Relaxed structures from a DFT study of an adlayer of Cp on Si-terminated NiSi2(111)

They can include metastable forms and reference structures, such as a clean host or a free molecule. Learned potentials proposed many of the starting structures, and made any amorphous part.

A slab (C5H5Ni36Si72), relaxed in rev-vdW-DF2 with the first 54 atoms held:
118
Lattice="11.5344 0 0 -5.7672 9.9891 0 0 0 30" pbc="T T F"
Si 0 2.22 6
Si 3.845 2.22 6
Si 7.69 2.22 6
Si -1.922 5.55 6
Si 1.922 5.55 6
Si 5.767 5.55 6
Si -3.845 8.879 6
Si 0 8.879 6
Si 3.845 8.879 6
Ni 1.922 1.11 6.785
Ni 5.767 1.11 6.785
Ni 9.612 1.11 6.785
Ni 0 4.44 6.785
Ni 3.845 4.44 6.785
Ni 7.69 4.44 6.785
Ni -1.922 7.769 6.785
Ni 1.922 7.769 6.785
Ni 5.767 7.769 6.785
Si 0 0 7.57
Si 3.845 0 7.57
Si 7.69 0 7.57
Si -1.922 3.33 7.57
Si 1.922 3.33 7.57
Si 5.767 3.33 7.57
Si -3.845 6.659 7.57
Si 0 6.659 7.57
Si 3.845 6.659 7.57
Si 1.922 1.11 9.139
Si 5.767 1.11 9.139
Si 9.612 1.11 9.139
Si 0 4.44 9.139
Si 3.845 4.44 9.139
Si 7.69 4.44 9.139
Si -1.922 7.769 9.139
Si 1.922 7.769 9.139
Si 5.767 7.769 9.139
Ni 0 0 9.924
Ni 3.845 0 9.924
Ni 7.69 0 9.924
Ni -1.922 3.33 9.924
Ni 1.922 3.33 9.924
Ni 5.767 3.33 9.924
Ni -3.845 6.659 9.924
Ni 0 6.659 9.924
Ni 3.845 6.659 9.924
Si 0 2.22 10.709
Si 3.845 2.22 10.709
Si 7.69 2.22 10.709
Si -1.922 5.55 10.709
Si 1.922 5.55 10.709
Si 5.767 5.55 10.709
Si -3.845 8.879 10.709
Si 0 8.879 10.709
Si 3.845 8.879 10.709
Si -1.91 3.309 12.266
Si 1.962 3.332 12.273
Si 5.814 3.319 12.284
Si -3.824 6.626 12.268
Si 0.034 6.641 12.28
Si 3.878 6.644 12.28
Si -1.869 9.965 12.275
Si 1.956 9.966 12.281
Si 5.781 9.96 12.264
Ni 0.006 2.214 13.036
Ni -1.903 5.521 13.046
Ni -3.815 8.828 13.041
Ni 3.907 2.216 13.065
Ni 7.729 2.191 13.089
Ni 1.96 5.536 13.067
Ni 5.799 5.536 13.09
Ni 0.04 8.856 13.068
Ni 3.884 8.861 13.07
Si 1.948 1.086 13.581
Si 0.029 4.432 13.828
Si -1.879 7.733 13.828
Si 5.818 1.078 13.882
Si 9.652 1.081 13.888
Si 3.882 4.433 13.884
Si 7.721 4.413 13.874
Si 1.97 7.753 13.874
Si 5.8 7.75 13.889
Si 0.068 2.192 15.416
Si -1.873 5.511 15.425
Si -3.776 8.848 15.419
Si 3.986 2.234 15.477
Si 7.776 2.168 15.483
Si 1.981 5.537 15.471
Si 5.822 5.55 15.483
Si 0.076 8.837 15.472
Si 3.902 8.846 15.474
Ni 2.062 1.121 15.753
Ni 0.049 4.417 16.118
Ni -1.859 7.721 16.119
Ni 5.851 1.058 16.206
Ni 9.733 1.063 16.215
Ni 3.899 4.436 16.207
Ni 7.742 4.402 16.183
Ni 1.989 7.741 16.184
Ni 5.845 7.794 16.216
Si 0.281 0.093 16.948
Si 1.945 3.207 16.853
Si -1.844 3.303 16.894
Si 5.819 3.293 16.933
Si -3.773 6.639 16.892
Si 0.047 6.62 16.894
Si 3.919 6.656 16.934
Si -1.956 9.97 16.851
Si 2.016 9.958 16.936
C 1.381 0.727 18.472
C 2.845 0.162 18.593
C 1.606 2.278 18.594
H 0.735 2.805 19.013
H -2.89 9.138 19.024
H 0.869 0.426 19.41
C 3.529 1.203 19.407
C 2.845 2.366 19.41
H 4.502 1.044 19.875
H 3.181 3.291 19.883

A slab (C5H5Ni36Si72), relaxed in rev-vdW-DF2 with the first 54 atoms held:
118
Lattice="11.5344 0 0 -5.7672 9.9891 0 0 0 30" pbc="T T F"
Si 0 2.22 6
Si 3.845 2.22 6
Si 7.69 2.22 6
Si -1.922 5.55 6
Si 1.922 5.55 6
Si 5.767 5.55 6
Si -3.845 8.879 6
Si 0 8.879 6
Si 3.845 8.879 6
Ni 1.922 1.11 6.785
Ni 5.767 1.11 6.785
Ni 9.612 1.11 6.785
Ni 0 4.44 6.785
Ni 3.845 4.44 6.785
Ni 7.69 4.44 6.785
Ni -1.922 7.769 6.785
Ni 1.922 7.769 6.785
Ni 5.767 7.769 6.785
Si 0 0 7.57
Si 3.845 0 7.57
Si 7.69 0 7.57
Si -1.922 3.33 7.57
Si 1.922 3.33 7.57
Si 5.767 3.33 7.57
Si -3.845 6.659 7.57
Si 0 6.659 7.57
Si 3.845 6.659 7.57
Si 1.922 1.11 9.139
Si 5.767 1.11 9.139
Si 9.612 1.11 9.139
Si 0 4.44 9.139
Si 3.845 4.44 9.139
Si 7.69 4.44 9.139
Si -1.922 7.769 9.139
Si 1.922 7.769 9.139
Si 5.767 7.769 9.139
Ni 0 0 9.924
Ni 3.845 0 9.924
Ni 7.69 0 9.924
Ni -1.922 3.33 9.924
Ni 1.922 3.33 9.924
Ni 5.767 3.33 9.924
Ni -3.845 6.659 9.924
Ni 0 6.659 9.924
Ni 3.845 6.659 9.924
Si 0 2.22 10.709
Si 3.845 2.22 10.709
Si 7.69 2.22 10.709
Si -1.922 5.55 10.709
Si 1.922 5.55 10.709
Si 5.767 5.55 10.709
Si -3.845 8.879 10.709
Si 0 8.879 10.709
Si 3.845 8.879 10.709
Si -1.889 3.31 12.277
Si 1.957 3.308 12.273
Si 5.802 3.312 12.274
Si -3.813 6.636 12.274
Si 0.032 6.636 12.274
Si 3.88 6.638 12.278
Si -5.732 9.968 12.273
Si -1.89 9.969 12.265
Si 1.957 9.972 12.274
Ni 0.039 2.195 13.062
Ni 3.884 2.193 13.06
Ni 7.723 2.199 13.063
Ni -1.889 5.529 13.063
Ni 1.958 5.523 13.061
Ni 5.804 5.528 13.068
Ni -3.803 8.857 13.061
Ni 0.029 8.861 13.05
Ni 3.884 8.86 13.061
Si 3.884 4.415 13.844
Si 1.958 7.747 13.817
Si 5.807 7.746 13.845
Si 1.963 1.085 13.85
Si 5.808 1.084 13.859
Si 9.649 1.087 13.855
Si 0.037 4.416 13.855
Si 7.728 4.417 13.86
Si -1.881 7.745 13.86
Si 0.06 2.182 15.442
Si 3.906 2.189 15.438
Si 7.741 2.184 15.449
Si -1.867 5.52 15.45
Si -3.79 8.838 15.439
Si 0.05 8.848 15.429
Si 1.974 5.51 15.459
Si 5.826 5.514 15.47
Si 3.902 8.85 15.459
Ni 3.902 4.403 16.134
Ni 1.964 7.742 16.087
Ni 5.825 7.736 16.136
Ni 1.986 1.07 16.155
Ni 5.824 1.074 16.171
Ni 9.669 1.082 16.163
Ni 0.05 4.399 16.162
Ni 7.751 4.402 16.165
Ni -1.864 7.734 16.172
Si -1.867 3.295 16.877
Si 1.986 3.295 16.878
Si 5.81 3.303 16.901
Si -3.801 6.632 16.902
Si 0.083 6.631 16.9
Si 3.87 6.642 16.944
Si -5.708 9.947 16.881
Si 1.983 9.929 16.895
Si -1.863 9.953 16.866
C 3.84 6.663 18.927
H 2.39 4.936 19.235
H 4.793 6.163 19.165
H 4.436 8.839 19.24
C 2.588 6 19.349
C 3.675 8.069 19.354
C 1.743 6.946 19.864
C 2.416 8.225 19.869
H 0.732 6.766 20.231
H 1.987 9.158 20.235

A slab (C5H5Ni36Si72), relaxed in rev-vdW-DF2 with the first 54 atoms held:
118
Lattice="11.5344 0 0 -5.7672 9.9891 0 0 0 30" pbc="T T F"
Si 0 2.22 6
Si 3.845 2.22 6
Si 7.69 2.22 6
Si -1.922 5.55 6
Si 1.922 5.55 6
Si 5.767 5.55 6
Si -3.845 8.879 6
Si 0 8.879 6
Si 3.845 8.879 6
Ni 1.922 1.11 6.785
Ni 5.767 1.11 6.785
Ni 9.612 1.11 6.785
Ni 0 4.44 6.785
Ni 3.845 4.44 6.785
Ni 7.69 4.44 6.785
Ni -1.922 7.769 6.785
Ni 1.922 7.769 6.785
Ni 5.767 7.769 6.785
Si 0 0 7.57
Si 3.845 0 7.57
Si 7.69 0 7.57
Si -1.922 3.33 7.57
Si 1.922 3.33 7.57
Si 5.767 3.33 7.57
Si -3.845 6.659 7.57
Si 0 6.659 7.57
Si 3.845 6.659 7.57
Si 1.922 1.11 9.139
Si 5.767 1.11 9.139
Si 9.612 1.11 9.139
Si 0 4.44 9.139
Si 3.845 4.44 9.139
Si 7.69 4.44 9.139
Si -1.922 7.769 9.139
Si 1.922 7.769 9.139
Si 5.767 7.769 9.139
Ni 0 0 9.924
Ni 3.845 0 9.924
Ni 7.69 0 9.924
Ni -1.922 3.33 9.924
Ni 1.922 3.33 9.924
Ni 5.767 3.33 9.924
Ni -3.845 6.659 9.924
Ni 0 6.659 9.924
Ni 3.845 6.659 9.924
Si 0 2.22 10.709
Si 3.845 2.22 10.709
Si 7.69 2.22 10.709
Si -1.922 5.55 10.709
Si 1.922 5.55 10.709
Si 5.767 5.55 10.709
Si -3.845 8.879 10.709
Si 0 8.879 10.709
Si 3.845 8.879 10.709
Si 7.719 0.011 12.278
Si -1.9 3.306 12.273
Si 1.953 3.314 12.287
Si 5.806 3.303 12.274
Si -3.816 6.625 12.274
Si 0.037 6.643 12.284
Si 3.868 6.641 12.284
Si -5.748 9.977 12.275
Si -1.884 9.977 12.276
Ni -1.894 5.511 13.037
Ni 5.803 5.507 13.037
Ni -3.815 8.859 13.038
Ni 0.046 8.884 13.045
Ni 3.861 8.881 13.044
Ni 0.017 2.199 13.055
Ni 3.892 2.198 13.055
Ni 7.724 2.222 13.127
Ni 1.954 5.528 13.065
Si 1.955 1.102 13.793
Si -1.875 7.739 13.765
Si 5.783 7.737 13.763
Si 5.802 1.096 13.912
Si 9.647 1.094 13.912
Si 0.024 4.414 13.868
Si 3.887 4.414 13.87
Si 7.725 4.448 13.944
Si 1.955 7.755 13.858
Si -1.865 5.504 15.447
Si -3.792 8.836 15.4
Si 0.048 2.186 15.47
Si 3.9 2.184 15.472
Si 7.74 2.227 15.53
Si 1.976 5.519 15.458
Si 5.814 5.504 15.45
Si 0.068 8.87 15.452
Si 3.88 8.87 15.453
Ni 1.974 1.072 16.044
Ni -1.819 7.708 15.999
Ni 5.765 7.708 15.996
Ni 5.806 1.085 16.237
Ni 9.676 1.087 16.234
Ni 0.061 4.399 16.171
Ni 3.89 4.398 16.172
Ni 1.974 7.747 16.16
Ni 7.743 4.491 16.287
Si 1.971 3.244 16.907
Si -1.861 3.325 16.937
Si 5.807 3.325 16.938
Si 0.037 6.636 16.878
Si 3.908 6.636 16.883
Si -5.636 9.861 16.946
Si 1.973 9.954 16.922
Si -1.956 9.86 16.95
Si -3.795 6.989 17.08
C -3.801 8.29 18.625
C -5.028 9.256 18.742
C -2.577 9.259 18.746
H -1.697 8.779 19.204
H 5.625 8.773 19.194
C 1.287 0.424 19.505
C 2.636 0.428 19.505
H -3.802 7.661 19.536
H 0.657 1.216 19.916
H 3.262 1.222 19.916

A slab (C5H5Ni36Si72), relaxed in rev-vdW-DF2 with the first 54 atoms held:
118
Lattice="11.5344 0 0 -5.7672 9.9891 0 0 0 30" pbc="T T F"
Si 0 2.22 6
Si 3.845 2.22 6
Si 7.69 2.22 6
Si -1.922 5.55 6
Si 1.922 5.55 6
Si 5.767 5.55 6
Si -3.845 8.879 6
Si 0 8.879 6
Si 3.845 8.879 6
Ni 1.922 1.11 6.785
Ni 5.767 1.11 6.785
Ni 9.612 1.11 6.785
Ni 0 4.44 6.785
Ni 3.845 4.44 6.785
Ni 7.69 4.44 6.785
Ni -1.922 7.769 6.785
Ni 1.922 7.769 6.785
Ni 5.767 7.769 6.785
Si 0 0 7.57
Si 3.845 0 7.57
Si 7.69 0 7.57
Si -1.922 3.33 7.57
Si 1.922 3.33 7.57
Si 5.767 3.33 7.57
Si -3.845 6.659 7.57
Si 0 6.659 7.57
Si 3.845 6.659 7.57
Si 1.922 1.11 9.139
Si 5.767 1.11 9.139
Si 9.612 1.11 9.139
Si 0 4.44 9.139
Si 3.845 4.44 9.139
Si 7.69 4.44 9.139
Si -1.922 7.769 9.139
Si 1.922 7.769 9.139
Si 5.767 7.769 9.139
Ni 0 0 9.924
Ni 3.845 0 9.924
Ni 7.69 0 9.924
Ni -1.922 3.33 9.924
Ni 1.922 3.33 9.924
Ni 5.767 3.33 9.924
Ni -3.845 6.659 9.924
Ni 0 6.659 9.924
Ni 3.845 6.659 9.924
Si 0 2.22 10.709
Si 3.845 2.22 10.709
Si 7.69 2.22 10.709
Si -1.922 5.55 10.709
Si 1.922 5.55 10.709
Si 5.767 5.55 10.709
Si -3.845 8.879 10.709
Si 0 8.879 10.709
Si 3.845 8.879 10.709
Si -1.899 3.306 12.283
Si 1.959 3.311 12.27
Si 5.799 3.308 12.281
Si -3.812 6.638 12.268
Si 0.034 6.643 12.27
Si 3.874 6.64 12.268
Si -5.738 9.972 12.268
Si -1.884 9.973 12.278
Si 1.951 9.972 12.28
Ni -3.813 8.858 13.041
Ni 0.04 2.205 13.056
Ni 3.88 2.203 13.075
Ni 7.708 2.19 13.097
Ni -1.881 5.531 13.054
Ni 1.954 5.528 13.062
Ni 5.797 5.534 13.052
Ni 0.038 8.857 13.074
Ni 3.879 8.854 13.054
Si 1.958 1.087 13.848
Si 9.654 1.085 13.827
Si 3.882 4.424 13.846
Si 7.725 4.425 13.826
Si -1.887 7.747 13.846
Si 1.964 7.745 13.847
Si 5.806 7.75 13.835
Si 5.789 1.078 13.886
Si 0.039 4.419 13.86
Si 0.061 2.205 15.437
Si -1.851 5.514 15.435
Si 1.986 5.525 15.442
Si 5.827 5.55 15.434
Si -3.809 8.839 15.4
Si 3.929 8.838 15.436
Si 3.894 2.204 15.459
Si 7.726 2.177 15.495
Si 0.065 8.835 15.458
Ni 9.685 1.08 16.109
Ni 3.914 4.423 16.146
Ni 7.754 4.422 16.108
Ni 1.998 7.746 16.148
Ni 5.767 1.047 16.215
Ni 1.973 1.082 16.158
Ni 0.069 4.416 16.172
Ni -1.868 7.73 16.156
Ni 5.839 7.747 16.156
Si -1.93 9.921 16.828
Si -1.874 3.296 16.902
Si 1.994 3.313 16.908
Si 5.847 3.341 16.892
Si -3.789 6.615 16.878
Si 0.075 6.636 16.905
Si 3.908 6.633 16.903
Si -5.722 9.967 16.884
Si 2.029 9.961 16.896
C 5.823 1.082 18.324
C 7.181 0.435 18.685
C 5.93 2.582 18.684
H 4.992 0.598 18.863
C 7.936 1.532 19.345
C 7.254 2.699 19.346
H 5.083 2.979 19.268
H 1.341 9.496 19.276
H 8.936 1.397 19.76
H 7.628 3.636 19.761

A slab (C10H10Ni36Si72), relaxed in rev-vdW-DF2 with the first 54 atoms held:
128
Lattice="11.5344 0 0 -5.7672 9.9891 0 0 0 30" pbc="T T F"
Si 0 2.22 6
Si 3.845 2.22 6
Si 7.69 2.22 6
Si -1.922 5.55 6
Si 1.922 5.55 6
Si 5.767 5.55 6
Si -3.845 8.879 6
Si 0 8.879 6
Si 3.845 8.879 6
Ni 1.922 1.11 6.785
Ni 5.767 1.11 6.785
Ni 9.612 1.11 6.785
Ni 0 4.44 6.785
Ni 3.845 4.44 6.785
Ni 7.69 4.44 6.785
Ni -1.922 7.769 6.785
Ni 1.922 7.769 6.785
Ni 5.767 7.769 6.785
Si 0 0 7.57
Si 3.845 0 7.57
Si 7.69 0 7.57
Si -1.922 3.33 7.57
Si 1.922 3.33 7.57
Si 5.767 3.33 7.57
Si -3.845 6.659 7.57
Si 0 6.659 7.57
Si 3.845 6.659 7.57
Si 1.922 1.11 9.139
Si 5.767 1.11 9.139
Si 9.612 1.11 9.139
Si 0 4.44 9.139
Si 3.845 4.44 9.139
Si 7.69 4.44 9.139
Si -1.922 7.769 9.139
Si 1.922 7.769 9.139
Si 5.767 7.769 9.139
Ni 0 0 9.924
Ni 3.845 0 9.924
Ni 7.69 0 9.924
Ni -1.922 3.33 9.924
Ni 1.922 3.33 9.924
Ni 5.767 3.33 9.924
Ni -3.845 6.659 9.924
Ni 0 6.659 9.924
Ni 3.845 6.659 9.924
Si 0 2.22 10.709
Si 3.845 2.22 10.709
Si 7.69 2.22 10.709
Si -1.922 5.55 10.709
Si 1.922 5.55 10.709
Si 5.767 5.55 10.709
Si -3.845 8.879 10.709
Si 0 8.879 10.709
Si 3.845 8.879 10.709
Si 7.726 0.003 12.283
Si -1.897 3.331 12.278
Si 1.943 3.321 12.268
Si 5.807 3.33 12.276
Si -3.815 6.62 12.293
Si 0.015 6.63 12.275
Si 3.891 6.634 12.288
Si -5.739 9.962 12.287
Si -1.895 9.954 12.272
Ni 3.888 2.209 13.02
Ni 7.727 2.227 13.04
Ni 1.948 5.505 13.043
Ni 0.014 8.866 13.033
Ni 0.009 2.219 13.063
Ni -1.879 5.533 13.088
Ni 5.796 5.528 13.085
Ni -3.809 8.825 13.083
Ni 3.895 8.869 13.059
Si 1.956 1.096 13.625
Si 1.949 7.742 13.627
Si 5.81 1.103 13.811
Si 9.629 1.101 13.869
Si 0.034 4.423 13.926
Si 3.878 4.408 13.872
Si 7.731 4.432 13.903
Si -1.873 7.735 13.919
Si 5.8 7.733 13.918
Si 3.886 2.163 15.408
Si 7.735 2.217 15.445
Si 0.072 8.834 15.437
Si 0.039 2.204 15.468
Si -1.85 5.503 15.517
Si 1.978 5.512 15.455
Si 5.804 5.484 15.508
Si -3.77 8.74 15.518
Si 3.956 8.877 15.509
Ni 1.955 0.979 15.802
Ni 2.048 7.762 15.798
Ni 5.822 1.081 16.08
Ni 9.636 1.099 16.164
Ni 3.86 4.338 16.167
Ni 7.745 4.413 16.209
Ni -1.797 7.717 16.246
Ni 5.814 7.702 16.239
Ni 0.097 4.41 16.254
Si 0.103 0.033 16.916
Si 3.852 0.041 16.885
Si 5.798 3.257 16.924
Si 3.786 6.601 16.913
Si 1.929 9.87 16.875
Si 1.979 3.061 16.974
Si -1.857 3.291 16.963
Si -3.767 6.633 16.998
Si 0.258 6.72 16.998
C 1.985 1.793 18.498
C 1.345 7.378 18.518
C 0.761 0.813 18.65
C 3.216 0.822 18.624
C 2.798 6.798 18.648
C 1.591 8.928 18.617
H 4.11 1.324 19.028
H 0.728 9.469 19.039
H -0.131 1.307 19.067
H 2.82 5.784 19.077
H 1.99 2.393 19.434
C 2.828 9.01 19.439
H 0.824 7.097 19.459
C 3.492 7.833 19.457
C -4.441 9.713 19.487
C -3.09 9.717 19.472
H 4.455 7.658 19.938
H 3.173 9.936 19.901
H -5.058 8.965 19.985
H -2.456 8.97 19.953

A slab (C10H10Ni36Si72), relaxed in rev-vdW-DF2 with the first 54 atoms held:
128
Lattice="11.5344 0 0 -5.7672 9.9891 0 0 0 30" pbc="T T F"
Si 0 2.22 6
Si 3.845 2.22 6
Si 7.69 2.22 6
Si -1.922 5.55 6
Si 1.922 5.55 6
Si 5.767 5.55 6
Si -3.845 8.879 6
Si 0 8.879 6
Si 3.845 8.879 6
Ni 1.922 1.11 6.785
Ni 5.767 1.11 6.785
Ni 9.612 1.11 6.785
Ni 0 4.44 6.785
Ni 3.845 4.44 6.785
Ni 7.69 4.44 6.785
Ni -1.922 7.769 6.785
Ni 1.922 7.769 6.785
Ni 5.767 7.769 6.785
Si 0 0 7.57
Si 3.845 0 7.57
Si 7.69 0 7.57
Si -1.922 3.33 7.57
Si 1.922 3.33 7.57
Si 5.767 3.33 7.57
Si -3.845 6.659 7.57
Si 0 6.659 7.57
Si 3.845 6.659 7.57
Si 1.922 1.11 9.139
Si 5.767 1.11 9.139
Si 9.612 1.11 9.139
Si 0 4.44 9.139
Si 3.845 4.44 9.139
Si 7.69 4.44 9.139
Si -1.922 7.769 9.139
Si 1.922 7.769 9.139
Si 5.767 7.769 9.139
Ni 0 0 9.924
Ni 3.845 0 9.924
Ni 7.69 0 9.924
Ni -1.922 3.33 9.924
Ni 1.922 3.33 9.924
Ni 5.767 3.33 9.924
Ni -3.845 6.659 9.924
Ni 0 6.659 9.924
Ni 3.845 6.659 9.924
Si 0 2.22 10.709
Si 3.845 2.22 10.709
Si 7.69 2.22 10.709
Si -1.922 5.55 10.709
Si 1.922 5.55 10.709
Si 5.767 5.55 10.709
Si -3.845 8.879 10.709
Si 0 8.879 10.709
Si 3.845 8.879 10.709
Si -1.911 3.31 12.27
Si 1.961 3.333 12.277
Si 5.817 3.323 12.289
Si -3.824 6.626 12.272
Si 0.03 6.641 12.289
Si 3.878 6.644 12.283
Si -1.871 9.966 12.278
Si 1.955 9.97 12.283
Si 5.782 9.961 12.261
Ni 0.007 2.209 13.034
Ni -1.908 5.519 13.039
Ni -3.818 8.835 13.04
Ni 3.906 2.217 13.059
Ni 7.731 2.191 13.087
Ni 1.961 5.535 13.062
Ni 5.798 5.541 13.087
Ni 0.038 8.86 13.061
Ni 3.887 8.866 13.054
Si 1.95 1.09 13.594
Si 0.026 4.434 13.824
Si -1.879 7.733 13.824
Si 1.969 7.755 13.841
Si 5.818 1.081 13.887
Si 9.651 1.08 13.9
Si 3.883 4.435 13.887
Si 7.719 4.415 13.885
Si 5.796 7.754 13.9
Si 0.058 2.193 15.42
Si -1.881 5.511 15.444
Si -3.785 8.845 15.425
Si 3.977 2.232 15.475
Si 7.777 2.172 15.492
Si 1.978 5.535 15.487
Si 5.824 5.554 15.491
Si 0.068 8.841 15.489
Si 3.907 8.853 15.46
Ni 2.054 1.121 15.768
Ni 0.044 4.417 16.094
Ni -1.867 7.723 16.096
Ni 1.995 7.749 16.112
Ni 5.844 1.065 16.206
Ni 9.727 1.066 16.225
Ni 3.898 4.433 16.205
Ni 7.735 4.402 16.191
Ni 5.84 7.792 16.225
Si 1.937 3.217 16.854
Si -1.828 3.32 16.923
Si 5.816 3.297 16.935
Si -3.753 6.653 16.924
Si 3.894 6.666 16.943
Si 2.008 9.938 16.945
Si -1.959 9.965 16.856
Si 0.27 0.092 16.957
Si 0.078 6.641 16.951
C 1.373 0.734 18.473
C 2.834 0.163 18.602
C 1.602 2.285 18.6
C 0.097 6.66 18.942
H 0.725 2.804 19.017
H -2.919 9.135 19.026
H -0.839 6.121 19.16
H -0.581 8.81 19.24
H 1.617 4.997 19.251
H 0.859 0.437 19.413
C 3.511 1.196 19.431
C 2.833 2.363 19.431
C 1.368 6.048 19.375
C 0.203 8.068 19.369
H 4.477 1.039 19.915
H 3.171 3.28 19.916
C 2.173 7.026 19.898
C 1.451 8.277 19.895
H 3.19 6.888 20.265
H 1.841 9.228 20.257

A slab (C10H10Ni36Si72), relaxed in rev-vdW-DF2 with the first 54 atoms held:
128
Lattice="11.5344 0 0 -5.7672 9.9891 0 0 0 30" pbc="T T F"
Si 0 2.22 6
Si 3.845 2.22 6
Si 7.69 2.22 6
Si -1.922 5.55 6
Si 1.922 5.55 6
Si 5.767 5.55 6
Si -3.845 8.879 6
Si 0 8.879 6
Si 3.845 8.879 6
Ni 1.922 1.11 6.785
Ni 5.767 1.11 6.785
Ni 9.612 1.11 6.785
Ni 0 4.44 6.785
Ni 3.845 4.44 6.785
Ni 7.69 4.44 6.785
Ni -1.922 7.769 6.785
Ni 1.922 7.769 6.785
Ni 5.767 7.769 6.785
Si 0 0 7.57
Si 3.845 0 7.57
Si 7.69 0 7.57
Si -1.922 3.33 7.57
Si 1.922 3.33 7.57
Si 5.767 3.33 7.57
Si -3.845 6.659 7.57
Si 0 6.659 7.57
Si 3.845 6.659 7.57
Si 1.922 1.11 9.139
Si 5.767 1.11 9.139
Si 9.612 1.11 9.139
Si 0 4.44 9.139
Si 3.845 4.44 9.139
Si 7.69 4.44 9.139
Si -1.922 7.769 9.139
Si 1.922 7.769 9.139
Si 5.767 7.769 9.139
Ni 0 0 9.924
Ni 3.845 0 9.924
Ni 7.69 0 9.924
Ni -1.922 3.33 9.924
Ni 1.922 3.33 9.924
Ni 5.767 3.33 9.924
Ni -3.845 6.659 9.924
Ni 0 6.659 9.924
Ni 3.845 6.659 9.924
Si 0 2.22 10.709
Si 3.845 2.22 10.709
Si 7.69 2.22 10.709
Si -1.922 5.55 10.709
Si 1.922 5.55 10.709
Si 5.767 5.55 10.709
Si -3.845 8.879 10.709
Si 0 8.879 10.709
Si 3.845 8.879 10.709
Si 0.039 0.001 12.284
Si -1.873 3.326 12.288
Si 1.936 3.314 12.277
Si 5.794 3.324 12.273
Si -3.795 6.643 12.287
Si 0.02 6.628 12.278
Si 3.855 6.633 12.274
Si -1.897 9.972 12.281
Si 1.957 9.966 12.272
Ni 7.738 2.213 13.032
Ni 1.939 5.524 13.043
Ni 5.795 5.518 13.04
Ni 3.859 8.869 13.035
Ni 0.038 2.201 13.084
Ni 3.854 2.222 13.063
Ni -1.889 5.537 13.085
Ni 0.034 8.833 13.067
Ni -3.787 8.879 13.061
Si 5.798 1.094 13.628
Si 5.801 7.756 13.626
Si 1.958 1.098 13.922
Si 9.647 1.095 13.862
Si 0.033 4.421 13.902
Si 3.864 4.441 13.872
Si 7.728 4.421 13.865
Si -1.883 7.746 13.923
Si 1.965 7.728 13.871
Si 7.791 2.222 15.448
Si 1.958 5.513 15.449
Si 5.827 5.543 15.444
Si 3.92 8.847 15.439
Si 0.067 2.195 15.508
Si 3.893 2.231 15.465
Si -1.86 5.533 15.508
Si 0.084 8.826 15.469
Si -3.711 8.897 15.521
Ni 5.869 1.109 15.806
Ni 5.905 7.79 15.797
Ni 2.016 1.101 16.246
Ni 9.659 1.075 16.157
Ni 0.05 4.41 16.208
Ni 7.733 4.411 16.159
Ni 3.904 4.478 16.171
Ni 2.036 7.714 16.172
Ni -1.832 7.765 16.248
Si 5.788 3.222 16.89
Si 7.656 6.655 16.912
Si 5.796 9.877 16.906
Si 1.89 9.975 16.893
Si 4.095 0.085 16.997
Si 2.009 3.335 16.96
Si 9.635 3.286 16.953
Si 0.099 6.647 16.962
Si 4.096 6.747 16.971
C 5.203 0.731 18.513
C 5.186 7.384 18.509
C 6.666 0.163 18.638
C 5.436 2.283 18.635
C 6.646 6.818 18.641
C 5.421 8.932 18.637
H 4.56 2.814 19.037
H 0.924 9.129 19.046
H 4.546 9.468 19.038
H 6.676 5.796 19.05
H 4.663 7.083 19.442
H 4.695 0.438 19.457
C 7.336 1.189 19.478
C 6.657 2.357 19.477
C -4.214 7.843 19.48
C -4.892 9.012 19.479
H 8.297 1.024 19.968
H 6.99 3.274 19.967
H -3.248 7.676 19.96
H -4.559 9.935 19.957
